Relaxed point defects in Y3ScO6 (Ia-3)

Each is one defect in a periodic cell, named by the atoms that it adds and removes. Nearby atoms may have rearranged, and its site needn't be the most stable one. Unless it was free, the lattice is the bulk crystal's, which may come from another functional.

Cr in place of one Y atom (CrO48Sc8Y23, charge +3), loosely relaxed in r2SCAN:
80
Lattice="0 0 -10.4212 0 10.4212 0 10.4212 0 0" pbc="T T T"
Y 7.793 2.277 -10.42
Y 2.538 2.99 -10.417
Sc 5.214 5.185 -10.413
Y 7.843 7.435 -10.413
Y 2.688 8.183 -10.415
O 9.115 9.1 -9.451
O 6.596 3.87 -9.443
O 1.434 6.61 -9.426
O 9.453 1.422 -9.112
O 0.939 3.848 -9.117
O 6.149 6.655 -9.091
O 4.255 9.118 -9.119
O 6.495 0.957 -9.023
O 3.342 1.154 -8.962
O 3.861 4.145 -8.983
O 9.084 6.177 -8.985
O 1.601 9.556 -8.732
Y 5.187 2.556 -8.112
Y 10.405 7.749 -8.141
Cr 2.757 0.003 -7.819
Y 8.195 0.001 -7.821
Y 2.26 5.212 -7.819
Y 7.416 5.209 -7.819
Y 10.406 2.67 -7.501
Y 5.187 7.864 -7.528
O 1.597 0.864 -6.903
O 9.086 4.242 -6.654
O 3.864 6.271 -6.659
O 3.342 9.269 -6.679
O 6.496 9.464 -6.62
O 4.249 1.301 -6.522
O 6.146 3.766 -6.548
O 0.937 6.575 -6.524
O 9.452 8.999 -6.529
O 9.116 1.32 -6.188
O 1.433 3.811 -6.216
O 6.596 6.549 -6.196
Sc 5.33 0.119 -5.17
Y 2.685 2.24 -5.224
Y 7.843 2.986 -5.231
Sc 5.213 5.236 -5.224
Sc 10.414 5.198 -5.208
Y 2.539 7.425 -5.227
Y 7.793 8.142 -5.218
Sc 10.351 10.341 -5.118
O 6.665 1.341 -4.262
O 3.8 3.876 -4.258
O 9.025 6.544 -4.24
O 1.438 9.082 -4.241
O 0.996 1.391 -3.964
O 9.46 3.796 -3.897
O 4.228 6.651 -3.913
O 6.178 9.027 -3.886
O 3.931 0.964 -3.791
O 6.544 4.26 -3.823
O 1.344 6.173 -3.811
O 9.111 9.451 -3.782
Y 5.22 2.639 -2.948
Y 0.02 7.791 -2.926
Y 2.282 0.001 -2.609
Y 2.982 5.21 -2.611
Y 8.175 5.212 -2.609
Y 7.459 10.418 -2.609
Y 0.024 2.631 -2.292
Y 5.227 7.78 -2.271
O 9.111 0.97 -1.438
O 1.344 4.25 -1.408
O 6.544 6.157 -1.394
O 3.932 9.453 -1.431
O 6.18 1.395 -1.335
O 4.228 3.773 -1.305
O 9.461 6.625 -1.321
O 0.997 9.028 -1.253
O 1.435 1.336 -0.977
O 9.024 3.875 -0.981
O 3.801 6.544 -0.962
O 6.666 9.08 -0.955
Sc 10.349 0.078 -0.101
Sc 5.329 10.302 -0.051
Sc 10.413 5.224 -0.012

Cr in place of one Y atom (CrO48Sc8Y23, charge +1, atomic moments summing to 1.8 μB), loosely relaxed in r2SCAN:
80
Lattice="0 0 -10.4212 0 10.4212 0 10.4212 0 0" pbc="T T T"
Y 7.807 2.257 -10.42
Y 2.577 2.95 -10.385
Sc 0.006 5.222 -10.411
Sc 5.205 5.194 -10.407
Y 7.838 7.446 -10.398
Y 2.648 8.223 -10.369
Sc 5.247 10.363 -10.405
O 9.087 9.104 -9.45
O 6.608 3.87 -9.449
O 1.436 6.572 -9.44
O 3.529 1.217 -9.146
O 9.448 1.419 -9.092
O 0.949 3.812 -9.097
O 6.154 6.646 -9.085
O 4.261 9.112 -9.069
O 6.522 0.962 -9.008
O 3.874 4.207 -8.994
O 9.098 6.194 -8.978
O 1.546 9.535 -8.815
Y 0.051 7.831 -8.156
Y 5.173 2.557 -8.149
Cr 2.917 0.007 -7.807
Y 2.244 5.202 -7.815
Y 7.435 5.206 -7.815
Y 8.19 10.413 -7.813
Y 0.047 2.582 -7.472
Y 5.168 7.854 -7.484
O 1.558 0.892 -6.839
O 4.243 1.288 -6.576
O 9.095 4.218 -6.645
O 3.871 6.202 -6.634
O 6.514 9.451 -6.618
O 6.153 3.761 -6.541
O 0.951 6.597 -6.53
O 9.448 8.989 -6.531
O 3.513 9.188 -6.5
O 9.087 1.305 -6.176
O 1.43 3.841 -6.182
O 6.602 6.536 -6.177
Y 2.648 2.189 -5.259
Sc 5.246 0.044 -5.215
Y 7.839 2.964 -5.225
Sc 0.003 5.189 -5.218
Sc 5.201 5.212 -5.22
Y 2.576 7.46 -5.238
Y 7.8 8.151 -5.212
Sc 10.403 10.353 -5.174
O 6.622 1.311 -4.284
O 3.793 3.861 -4.256
O 9.015 6.54 -4.232
O 1.426 9.074 -4.225
O 0.979 1.392 -3.945
O 9.461 3.788 -3.889
O 4.236 6.644 -3.893
O 6.169 9.006 -3.875
O 3.899 0.942 -3.808
O 6.548 4.237 -3.806
O 1.342 6.172 -3.807
O 9.108 9.459 -3.796
Y 5.211 2.613 -2.97
Y 0.018 7.795 -2.937
Y 7.449 -0.001 -2.599
Y 2.973 5.207 -2.6
Y 8.179 5.201 -2.601
Y 2.253 10.413 -2.604
Y 0.01 2.61 -2.267
Y 5.205 7.799 -2.232
O 9.112 0.947 -1.405
O 1.339 4.235 -1.402
O 6.549 6.175 -1.401
O 3.9 9.473 -1.398
O 6.174 1.411 -1.332
O 4.233 3.763 -1.312
O 9.46 6.622 -1.318
O 0.979 9.017 -1.266
O 1.431 1.338 -0.988
O 9.021 3.872 -0.969
O 3.797 6.546 -0.947
O 6.627 9.099 -0.927
Sc 0.002 0.052 -0.016

Cr in place of one Y atom (CrO48Sc8Y23, charge -3, atomic moments summing to 3.4 μB), loosely relaxed in r2SCAN:
80
Lattice="0 0 -10.4212 0 10.4212 0 10.4212 0 0" pbc="T T T"
Sc 0.062 0.023 -10.381
Y 7.801 2.243 -10.415
Sc 10.415 5.263 -10.415
Y 7.795 7.459 -10.397
Y 2.654 8.234 -10.364
Sc 5.22 10.383 -10.382
Y 2.534 2.973 -10.322
O 3.848 1.301 -9.654
O 6.595 3.861 -9.462
O 9.01 9.101 -9.452
O 1.444 6.564 -9.446
O 4.389 8.925 -9.19
O 9.443 1.43 -9.086
O 0.791 3.923 -9.104
O 3.87 4.366 -9.088
O 6.179 6.608 -9.082
O 6.546 0.962 -8.994
O 9.086 6.216 -8.989
O 1.34 9.491 -9.026
Cr 2.554 0.741 -8.161
Y 5.077 2.558 -8.172
Y 0.052 7.853 -8.184
Y 8.187 0.004 -7.811
Y 2.226 5.117 -7.776
Y 7.424 5.201 -7.83
Y 0.099 2.556 -7.472
Y 5.155 7.877 -7.437
O 1.307 0.8 -6.599
O 6.153 3.789 -6.567
O 9.075 4.252 -6.635
O 3.853 6.136 -6.631
O 6.591 9.424 -6.644
O 4.461 1.33 -6.478
O 0.947 6.601 -6.541
O 9.464 8.991 -6.542
O 9.02 1.33 -6.178
O 6.61 6.53 -6.175
O 1.339 3.873 -6.047
O 3.96 8.936 -5.905
Y 2.685 2.166 -5.376
Y 7.804 2.957 -5.239
Sc 5.189 5.188 -5.234
Sc 10.394 5.19 -5.224
Y 2.606 7.427 -5.202
Y 7.825 8.163 -5.217
Sc 0.028 10.411 -5.213
Sc 5.208 10.36 -5.229
O 3.791 3.839 -4.281
O 6.684 1.331 -4.206
O 8.992 6.54 -4.226
O 1.422 9.068 -4.222
O 0.973 1.418 -3.905
O 9.418 3.783 -3.881
O 4.253 6.569 -3.868
O 3.884 0.958 -3.796
O 6.532 4.246 -3.81
O 1.321 6.158 -3.766
O 6.258 8.95 -3.843
O 9.109 9.433 -3.783
Y 5.208 2.573 -2.978
Y 0.012 7.816 -2.955
Y 2.246 0.012 -2.619
Y 2.972 5.17 -2.604
Y 8.163 5.211 -2.606
Y 7.478 10.414 -2.599
Y 10.417 2.61 -2.26
Y 5.205 7.81 -2.25
O 3.882 9.447 -1.457
O 9.107 0.982 -1.417
O 1.31 4.257 -1.404
O 6.542 6.184 -1.429
O 6.214 1.421 -1.344
O 4.242 3.773 -1.345
O 9.419 6.662 -1.335
O 0.973 9.021 -1.328
O 1.413 1.358 -1.001
O 8.982 3.893 -0.978
O 3.774 6.54 -0.989
O 6.656 9.073 -0.986
Sc 5.19 5.2 -0.007

Cr in place of one Y atom (CrO48Sc8Y23, charge -2, atomic moments summing to 2.8 μB), loosely relaxed in r2SCAN:
80
Lattice="0 0 -10.4212 0 10.4212 0 10.4212 0 0" pbc="T T T"
Sc 0.06 0.048 -10.402
Sc 5.187 5.2 -10.415
Sc 10.414 5.265 -10.416
Y 7.803 7.462 -10.394
Y 2.671 8.263 -10.365
Sc 5.232 10.381 -10.39
Y 2.527 2.929 -10.303
O 3.856 1.267 -9.599
O 6.604 3.864 -9.466
O 9.045 9.11 -9.457
O 1.449 6.62 -9.434
O 4.412 8.918 -9.193
O 9.447 1.439 -9.106
O 0.824 3.934 -9.097
O 6.184 6.595 -9.076
O 6.568 0.969 -9.004
O 3.864 4.281 -9.026
O 9.1 6.235 -8.969
O 1.413 9.646 -8.996
Y 5.141 2.553 -8.213
Y 0.061 7.891 -8.179
Cr 2.668 0.549 -8.019
Y 8.2 0.011 -7.818
Y 2.212 5.186 -7.801
Y 7.441 5.196 -7.822
Y 0.114 2.53 -7.496
Y 5.162 7.86 -7.44
O 4.13 1.288 -6.684
O 6.569 9.457 -6.651
O 1.325 0.777 -6.569
O 6.148 3.743 -6.562
O 9.092 4.24 -6.638
O 3.854 6.137 -6.626
O 0.942 6.622 -6.538
O 9.449 8.991 -6.538
O 9.032 1.327 -6.182
O 6.61 6.518 -6.173
O 1.381 3.871 -6.121
O 3.954 8.932 -5.911
Y 2.616 2.181 -5.292
Sc 5.166 10.36 -5.267
Y 7.822 2.959 -5.235
Sc 5.187 5.185 -5.223
Sc 10.397 5.192 -5.232
Y 2.605 7.419 -5.187
Y 7.807 8.165 -5.217
Sc 0.015 10.395 -5.205
O 6.639 1.339 -4.257
O 3.78 3.841 -4.267
O 8.995 6.539 -4.237
O 1.416 9.061 -4.21
O 0.962 1.417 -3.892
O 9.438 3.794 -3.882
O 4.258 6.563 -3.861
O 6.208 8.987 -3.877
O 3.879 0.964 -3.835
O 6.535 4.242 -3.808
O 1.319 6.146 -3.764
O 9.092 9.426 -3.784
Y 5.204 2.586 -2.978
Y 0.005 7.811 -2.949
Y 2.249 0 -2.619
Y 7.461 0.005 -2.624
Y 2.974 5.176 -2.578
Y 8.162 5.217 -2.608
Y 0.001 2.625 -2.251
Y 5.215 7.806 -2.252
O 3.897 9.456 -1.462
O 9.104 0.994 -1.439
O 6.21 1.423 -1.355
O 1.319 4.257 -1.382
O 6.538 6.171 -1.41
O 4.238 3.77 -1.319
O 9.421 6.658 -1.327
O 0.977 9.021 -1.31
O 1.416 1.352 -1.01
O 8.995 3.908 -0.97
O 3.78 6.551 -0.964
O 6.672 9.074 -1.003
Y 7.812 2.249 -0.016

Cr in place of one Y atom (CrO48Sc8Y23, charge +2, atomic moments summing to 0.9 μB), loosely relaxed in r2SCAN:
80
Lattice="0 0 -10.4212 0 10.4212 0 10.4212 0 0" pbc="T T T"
Y 7.799 2.27 -10.418
Y 2.545 2.978 -10.402
Sc 5.209 5.191 -10.412
Sc 10.42 5.228 -10.418
Y 7.847 7.433 -10.405
Y 2.67 8.21 -10.391
O 9.09 9.106 -9.456
O 6.599 3.87 -9.443
O 1.436 6.588 -9.44
O 9.441 1.423 -9.099
O 0.936 3.83 -9.106
O 6.152 6.648 -9.088
O 4.283 9.113 -9.12
O 6.492 0.959 -9.021
O 3.342 1.193 -8.983
O 3.864 4.166 -8.985
O 9.097 6.191 -8.982
O 1.563 9.545 -8.779
Y 0.027 7.809 -8.155
Y 5.175 2.554 -8.12
Cr 2.811 0.002 -7.805
Y 2.247 5.206 -7.819
Y 7.432 5.207 -7.819
Y 8.183 10.418 -7.818
Y 0.026 2.608 -7.483
Y 5.176 7.861 -7.518
O 1.549 0.857 -6.832
O 9.096 4.223 -6.656
O 3.866 6.243 -6.653
O 3.359 9.224 -6.639
O 6.492 9.459 -6.619
O 4.264 1.298 -6.524
O 6.151 3.762 -6.55
O 0.937 6.585 -6.533
O 9.441 8.993 -6.539
O 9.09 1.311 -6.182
O 1.434 3.827 -6.198
O 6.597 6.542 -6.192
Sc 5.313 0.103 -5.176
Y 2.664 2.21 -5.24
Y 7.847 2.981 -5.23
Sc 5.207 5.223 -5.225
Sc 10.419 5.19 -5.218
Y 2.547 7.434 -5.236
Y 7.798 8.146 -5.223
Sc 10.39 10.351 -5.168
O 6.655 1.332 -4.269
O 3.8 3.87 -4.257
O 9.02 6.543 -4.24
O 1.442 9.078 -4.236
O 0.987 1.391 -3.949
O 9.464 3.79 -3.894
O 4.231 6.649 -3.909
O 6.183 9.019 -3.878
O 3.921 0.954 -3.793
O 6.548 4.253 -3.818
O 1.343 6.171 -3.813
O 9.119 9.455 -3.801
Y 5.22 2.631 -2.956
Y 0.021 7.796 -2.937
Y 7.473 0 -2.612
Y 2.977 5.209 -2.608
Y 8.184 5.205 -2.608
Y 2.268 10.417 -2.607
Y 0.017 2.62 -2.277
Y 5.218 7.782 -2.26
O 9.12 0.956 -1.415
O 1.343 4.244 -1.404
O 6.548 6.16 -1.398
O 3.924 9.462 -1.424
O 6.186 1.398 -1.34
O 4.229 3.766 -1.307
O 9.462 6.626 -1.323
O 0.988 9.026 -1.262
O 1.44 1.337 -0.979
O 9.02 3.873 -0.976
O 3.801 6.544 -0.956
O 6.661 9.082 -0.956
Sc 10.388 0.067 -0.05
Sc 5.32 10.308 -0.044

Cr in place of one Y atom (CrO96Sc16Y47, charge -1, atomic moments summing to 3.4 μB), relaxed in r2SCAN:
160
Lattice="-10.4212 -10.4212 0 -10.4212 0 -10.4212 0 -10.4212 -10.4212" pbc="T T T"
Sc -20.819 -20.816 -20.819
O -11.82 -11.748 -19.876
O -14.666 -14.221 -19.509
O -16.969 -16.588 -19.421
Y -13.408 -15.655 -18.244
Y -12.658 -10.421 -18.237
Y -15.634 -13.036 -17.871
Y -10.395 -7.845 -17.883
O -16.68 -19.573 -17.077
O -14.304 -11.39 -17.053
O -9.072 -9.532 -17.099
O -14.699 -17.083 -16.969
O -16.971 -14.669 -17.049
O -11.401 -11.848 -16.963
O -19.416 -16.989 -16.604
O -14.221 -14.316 -16.597
O -11.822 -9.094 -16.599
Sc -10.398 -10.447 -15.657
Y -7.792 -8.252 -15.701
Y -13.039 -17.88 -15.635
Sc -15.644 -15.653 -15.642
Sc -10.428 -15.633 -15.631
Y -18.236 -13.399 -15.63
Y -13.033 -12.666 -15.632
Sc -15.63 -10.421 -15.629
Sc -10.415 -5.223 -15.637
O -14.204 -19.504 -14.654
O -17.059 -16.983 -14.69
O -11.848 -14.306 -14.668
O -9.019 -11.768 -14.663
O -14.213 -9.092 -14.684
O -11.397 -17.051 -14.302
O -16.592 -14.222 -14.299
O -14.678 -11.839 -14.304
O -9.452 -9.015 -14.332
O -11.379 -6.63 -14.306
O -14.31 -16.591 -14.221
O -19.506 -14.674 -14.215
O -9.104 -14.682 -14.206
O -11.757 -11.392 -14.222
O -6.538 -9.454 -14.234
Y -15.639 -18.245 -13.405
Y -10.43 -13.029 -13.394
Y -8.176 -10.427 -13.051
Y -17.862 -15.632 -13.027
Y -12.672 -15.631 -13.027
Y -13.391 -10.424 -13.025
Y -2.969 -10.419 -13.028
Y -12.652 -5.21 -13.026
Y -10.429 -18.234 -12.66
Y -5.2 -13.029 -12.662
Y -10.406 -7.819 -12.675
Y -15.639 -13.019 -12.648
O -11.757 -19.87 -11.831
O -9.104 -16.583 -11.846
O -14.31 -14.673 -11.832
O -11.397 -14.212 -11.751
O -9.452 -11.839 -11.757
O -16.959 -11.387 -11.821
O -6.538 -11.381 -11.845
O -11.733 -9.46 -11.846
O -14.626 -8.988 -11.773
O -6.171 -6.621 -11.754
O -9.085 -6.169 -11.837
O -19.873 -11.828 -11.722
O -4.257 -9.004 -11.749
O -11.378 -3.791 -11.747
O -11.849 -16.958 -11.386
O -17.059 -14.281 -11.364
O -6.623 -14.296 -11.379
O -14.205 -11.759 -11.397
O -3.791 -11.751 -11.368
O -8.988 -9.09 -11.403
O -11.823 -6.541 -11.387
Y -7.815 -17.863 -10.425
Sc -10.429 -15.631 -10.423
Y -13.039 -13.384 -10.418
Y -7.811 -12.658 -10.426
Y -18.212 -12.59 -10.352
Sc -15.653 -10.384 -10.387
Sc -10.412 -10.42 -10.43
Sc -5.208 -10.421 -10.424
Y -13.019 -8.184 -10.424
Y -2.612 -8.176 -10.421
Y -7.814 -7.444 -10.424
Sc -15.633 -5.225 -10.419
Sc -10.415 -5.198 -10.415
Sc -5.223 -5.189 -10.41
Y -13.018 -2.972 -10.41
O -16.936 -8.999 -9.674
O -9.007 -14.297 -9.463
O -11.825 -11.752 -9.464
O -6.628 -9.087 -9.458
O -14.223 -6.556 -9.464
O -3.8 -6.527 -9.456
O -8.995 -3.853 -9.449
O -9.479 -17.037 -9.095
O -14.698 -14.182 -9.084
O -6.169 -11.839 -9.09
O -11.358 -9.004 -9.094
O -0.98 -8.994 -9.09
O -9.459 -6.618 -9.09
O -11.762 -14.66 -9
O -16.67 -11.695 -8.983
O -9.082 -11.382 -9.008
O -14.264 -9.466 -9.003
O -3.883 -9.454 -9
O -6.549 -6.174 -9.003
O -11.747 -4.244 -8.993
O -9.069 -0.885 -8.956
Y -10.415 -13.028 -8.188
Y -15.674 -7.893 -8.208
Y -5.212 -7.807 -8.183
Y -10.392 -2.574 -8.17
Y -8.187 -15.64 -7.821
Cr -18.049 -10.406 -7.823
Y -12.638 -10.421 -7.816
Y -7.443 -10.421 -7.816
Y -8.187 -5.202 -7.812
Y -2.988 -5.188 -7.808
Y -10.416 -7.814 -7.444
Y -5.254 -2.527 -7.423
O -14.263 -11.376 -6.629
O -9.082 -9.461 -6.625
O -11.762 -6.182 -6.632
O -1.326 -6.176 -6.638
O -6.549 -4.256 -6.631
O -9.459 -14.224 -6.542
O -11.359 -11.839 -6.538
O -6.169 -9.004 -6.542
O -4.246 -6.622 -6.543
O -9.479 -3.806 -6.537
O -6.628 -11.756 -6.174
O -11.824 -9.091 -6.168
O -9.007 -6.545 -6.169
O -3.802 -3.865 -6.167
O -6.505 -1.43 -5.945
Y -13.018 -12.658 -5.208
Sc -10.412 -10.423 -5.202
Y -7.81 -8.184 -5.206
Y -2.598 -7.449 -5.221
Sc -5.212 -5.196 -5.212
Y -7.815 -2.981 -5.206
Sc -5.23 -0.041 -5.242
O -6.624 -6.547 -4.252
O -8.988 -11.753 -4.23
O -1.401 -3.88 -4.244
O -9.452 -9.003 -3.875
O -6.168 -3.815 -3.862
O -4.203 -1.432 -3.858
O -11.732 -11.382 -3.786
O -6.538 -9.462 -3.789
O -3.868 -6.175 -3.798
Y -10.406 -13.024 -2.957
Y -5.201 -7.814 -2.969
Y -8.176 -10.415 -2.582
Y -7.446 -5.211 -2.605
O -3.868 -4.247 -1.412
O -6.169 -6.608 -1.346
O -9.018 -9.074 -0.97

Cr in place of one Y atom (CrO96Sc16Y47, atomic moments summing to 2.7 μB), relaxed in r2SCAN:
160
Lattice="-10.4212 -10.4212 0 -10.4212 0 -10.4212 0 -10.4212 -10.4212" pbc="T T T"
Sc -20.796 -20.81 -20.812
O -11.77 -11.743 -19.873
O -14.66 -14.215 -19.511
O -16.965 -16.596 -19.427
Y -13.396 -15.64 -18.242
Y -12.636 -10.421 -18.237
Y -15.623 -13.028 -17.867
Y -10.361 -7.851 -17.886
O -8.944 -9.531 -17.158
O -16.617 -19.582 -17.072
O -14.701 -17.076 -16.964
O -16.962 -14.667 -17.049
O -11.374 -11.845 -16.959
O -14.287 -11.381 -17.049
O -19.403 -16.983 -16.605
O -14.214 -14.312 -16.591
O -11.77 -9.099 -16.6
Sc -10.375 -10.454 -15.662
Y -7.784 -8.242 -15.7
Y -13.036 -17.878 -15.635
Sc -20.83 -15.643 -15.639
Sc -15.639 -15.639 -15.632
Sc -10.427 -15.637 -15.629
Y -18.235 -13.397 -15.63
Y -13.021 -12.66 -15.63
Sc -15.623 -10.422 -15.63
O -14.234 -19.524 -14.694
O -17.05 -16.981 -14.689
O -11.842 -14.304 -14.667
O -9.002 -11.76 -14.657
O -14.199 -9.091 -14.675
O -9.441 -9.007 -14.353
O -11.393 -17.054 -14.303
O -16.591 -14.217 -14.296
O -14.666 -11.839 -14.292
O -6.537 -9.475 -14.255
O -11.375 -6.627 -14.307
O -14.305 -16.601 -14.216
O -19.506 -14.672 -14.215
O -9.095 -14.674 -14.215
O -11.739 -11.374 -14.227
Y -15.641 -18.244 -13.409
Y -10.425 -13.03 -13.392
Y -17.862 -15.632 -13.026
Y -12.666 -15.632 -13.026
Y -13.393 -10.42 -13.02
Y -8.178 -10.418 -13.037
Y -2.972 -10.423 -13.033
Y -12.652 -5.21 -13.026
Y -10.424 -18.234 -12.661
Y -5.199 -13.034 -12.652
Y -10.408 -7.816 -12.678
Y -15.64 -13.02 -12.644
O -11.74 -19.889 -11.826
O -9.095 -16.59 -11.838
O -14.305 -14.663 -11.837
O -9.454 -11.833 -11.755
O -16.958 -11.367 -11.799
O -6.533 -11.378 -11.844
O -11.747 -9.453 -11.845
O -4.244 -9.004 -11.761
O -6.169 -6.624 -11.757
O -9.085 -6.17 -11.837
O -11.392 -14.209 -11.75
O -19.861 -11.836 -11.7
O -14.677 -8.992 -11.745
O -11.375 -3.793 -11.746
O -11.842 -16.96 -11.386
O -17.05 -14.282 -11.365
O -6.621 -14.301 -11.382
O -3.778 -11.751 -11.378
O -14.233 -11.74 -11.36
O -8.999 -9.086 -11.399
O -11.823 -6.541 -11.387
Y -7.829 -17.88 -10.402
Sc -10.427 -15.626 -10.424
Y -13.037 -13.385 -10.418
Y -7.811 -12.653 -10.423
Y -18.205 -12.601 -10.352
Sc -15.654 -10.392 -10.385
Sc -10.417 -10.417 -10.426
Sc -5.202 -10.42 -10.423
Y -13.022 -8.174 -10.424
Y -2.599 -8.182 -10.424
Y -7.814 -7.445 -10.424
Sc -15.627 -5.217 -10.421
Sc -10.41 -5.2 -10.414
Sc -5.218 -5.203 -10.421
Y -13.001 -2.967 -10.408
O -9.008 -14.292 -9.465
O -11.836 -11.745 -9.462
O -6.62 -9.089 -9.462
O -14.223 -6.55 -9.458
O -3.793 -6.531 -9.462
O -17.172 -9.129 -9.362
O -8.983 -3.86 -9.448
O -9.468 -17.033 -9.096
O -14.701 -14.188 -9.089
O -6.163 -11.837 -9.091
O -11.384 -9.006 -9.089
O -0.953 -8.997 -9.094
O -9.458 -6.625 -9.088
O -11.762 -14.657 -9.005
O -16.618 -11.682 -8.981
O -9.085 -11.376 -9.007
O -3.866 -9.461 -9.004
O -14.308 -9.445 -9.008
O -6.541 -6.176 -9.003
O -11.735 -4.235 -8.989
O -8.944 -0.89 -8.896
Y -10.42 -13.021 -8.187
Y -15.669 -7.849 -8.186
Y -5.202 -7.814 -8.186
Y -10.36 -2.571 -8.166
Y -8.182 -15.627 -7.822
Cr -17.807 -10.422 -7.814
Y -12.666 -10.421 -7.816
Y -7.438 -10.421 -7.815
Y -8.182 -5.215 -7.81
Y -2.974 -5.203 -7.812
Y -10.42 -7.822 -7.444
Y -5.249 -2.572 -7.447
O -14.31 -11.397 -6.623
O -9.085 -9.466 -6.625
O -11.762 -6.185 -6.627
O -1.314 -6.185 -6.643
O -6.544 -4.246 -6.626
O -9.457 -14.218 -6.544
O -11.385 -11.837 -6.542
O -6.163 -9.004 -6.54
O -4.239 -6.627 -6.542
O -9.469 -3.81 -6.535
O -6.755 -1.291 -6.273
O -6.62 -11.754 -6.169
O -11.836 -9.097 -6.169
O -9.007 -6.55 -6.167
O -3.802 -3.871 -6.174
Y -13.023 -12.668 -5.208
Sc -10.417 -10.425 -5.206
Y -7.811 -8.189 -5.208
Y -2.58 -7.454 -5.223
Sc -5.206 -5.204 -5.211
Y -7.83 -2.962 -5.232
Sc -5.231 -0.027 -5.247
O -8.999 -11.757 -4.233
O -6.621 -6.541 -4.25
O -1.402 -3.88 -4.245
O -9.455 -9.009 -3.877
O -6.176 -3.781 -3.884
O -4.257 -1.429 -3.887
O -11.747 -11.389 -3.787
O -6.533 -9.464 -3.789
O -3.863 -6.172 -3.803
Y -10.409 -13.026 -2.955
Y -5.199 -7.809 -2.979
Y -8.178 -10.424 -2.595
Y -7.448 -5.21 -2.605
O -3.864 -4.249 -1.408
O -6.175 -6.639 -1.327
O -9.002 -9.082 -0.975
